Relaxed surfaces of TiZn3Pd4 (P21/m)

Miller indices refer to the conventional cell with roughly a = 4.5 Å, b = 5.8 Å, c = 9.0 Å, beta = 100.1°. A slab's termination, or an adsorbate's site, needn't be the most stable one. Unless it was free, the lattice is the bulk crystal's, which may come from another functional.

A (001) slab (8 Pd, 2 Ti and 6 Zn atoms), relaxed in RPBE:
16
Lattice="4.6227 0 0 0 5.8074 0 0 0 21.5159" pbc="T T F"
Zn 4.259 1.452 7.304
Zn 4.24 4.356 7.288
Pd 1.917 0.005 7.449
Pd 1.917 2.899 7.449
Pd 4.04 0.008 9.63
Pd 4.04 2.895 9.63
Ti 1.739 4.356 9.559
Zn 1.731 1.452 9.679
Zn 3.614 4.356 11.837
Pd 1.305 2.912 11.886
Pd 1.305 5.799 11.886
Ti 3.606 1.452 11.957
Pd 3.428 2.909 14.067
Pd 3.428 5.802 14.067
Zn 1.105 1.452 14.228
Zn 1.086 4.356 14.212

A (001) slab with O added as an adsorbate (1 O, 16 Pd, 4 Ti and 12 Zn atoms), relaxed in RPBE with the first 16 atoms held:
33
Lattice="4.6227 5.8074 0 -4.6227 5.8074 0 0 0 21.5159" pbc="T T F"
Zn -0.382 4.356 6.038
Zn -0.382 10.163 6.038
Zn -0.364 1.452 6.054
Zn -0.364 7.259 6.054
Pd 1.917 2.899 6.199
Pd -2.705 5.812 6.199
Pd 1.917 5.812 6.199
Pd 1.917 8.706 6.199
Ti -2.884 4.356 8.309
Ti 1.739 4.356 8.309
Pd -0.583 2.895 8.38
Pd -0.583 5.816 8.38
Pd 4.04 5.816 8.38
Zn -2.891 7.259 8.429
Zn 1.731 7.259 8.429
Pd -0.583 8.703 8.38
Pd 1.302 2.898 10.625
Zn -1.015 4.351 10.574
Pd 1.307 8.721 10.645
Zn -1.02 10.152 10.569
Ti -1.042 1.461 10.673
Pd -3.353 5.826 10.68
Pd 1.283 5.774 10.663
Ti -1.026 7.262 10.69
Pd -1.388 2.883 12.79
Pd -1.252 5.799 12.776
Pd 3.385 5.772 12.766
Pd -1.173 8.695 12.793
Zn 1.014 10.172 12.92
Zn 1.087 4.411 13.013
Zn 1.025 7.227 12.966
Zn -3.49 7.219 13.098
O 0.367 2.936 14.039

A (001) slab with CO added as an adsorbate (1 C, 1 O, 16 Pd, 4 Ti and 12 Zn atoms), relaxed in RPBE with the first 16 atoms held:
34
Lattice="4.6227 5.8074 0 -4.6227 5.8074 0 0 0 21.5159" pbc="T T F"
Zn -0.382 4.356 6.038
Zn -0.382 10.163 6.038
Zn -0.364 1.452 6.054
Zn -0.364 7.259 6.054
Pd 1.917 2.899 6.199
Pd -2.705 5.812 6.199
Pd 1.917 5.812 6.199
Pd 1.917 8.706 6.199
Ti -2.884 4.356 8.309
Ti 1.739 4.356 8.309
Pd -0.583 2.895 8.38
Pd -0.583 5.816 8.38
Pd 4.04 5.816 8.38
Zn -2.891 7.259 8.429
Zn 1.731 7.259 8.429
Pd -0.583 8.703 8.38
Zn -1.034 4.349 10.58
Pd -3.341 5.804 10.611
Pd 1.282 5.798 10.627
Pd 1.263 8.719 10.634
Zn -1.038 10.144 10.622
Ti -1.046 1.453 10.715
Pd 1.298 2.905 10.654
Ti -1.042 7.257 10.697
Pd -1.343 2.924 12.825
Pd -1.335 5.828 12.813
Pd 3.286 5.844 12.832
Zn 0.889 4.379 12.905
Zn 0.96 7.28 12.933
Zn 0.965 10.19 12.879
Zn 0.931 1.439 12.958
Pd -1.409 8.765 13.024
C -1.48 9.039 14.953
O -1.453 9.082 16.107

A (001) slab with CO added as an adsorbate (1 C, 1 O, 16 Pd, 4 Ti and 12 Zn atoms), relaxed in RPBE with the first 16 atoms held:
34
Lattice="4.6227 5.8074 0 -4.6227 5.8074 0 0 0 21.5159" pbc="T T F"
Zn -0.382 4.356 6.038
Zn -0.382 10.163 6.038
Zn -0.364 1.452 6.054
Zn -0.364 7.259 6.054
Pd 1.917 2.899 6.199
Pd -2.705 5.812 6.199
Pd 1.917 5.812 6.199
Pd 1.917 8.706 6.199
Ti -2.884 4.356 8.309
Ti 1.739 4.356 8.309
Pd -0.583 2.895 8.38
Pd -0.583 5.816 8.38
Pd 4.04 5.816 8.38
Zn -2.891 7.259 8.429
Zn 1.731 7.259 8.429
Pd -0.583 8.703 8.38
Pd 1.323 2.909 10.645
Zn -1.008 4.362 10.587
Pd -3.3 5.802 10.645
Pd 1.287 5.796 10.644
Ti -1.006 7.259 10.643
Pd 1.287 8.722 10.644
Zn -1.008 10.156 10.587
Ti -1.024 1.452 10.713
Pd -1.212 2.96 12.824
Pd 3.411 5.751 12.824
Zn 0.949 1.452 12.92
Pd -1.223 5.854 12.925
Zn 1.242 7.259 12.894
Pd -1.223 8.665 12.925
Zn 1.078 4.349 12.987
Zn 1.078 10.17 12.987
C -1.174 7.259 14.452
O -1.168 7.259 15.626
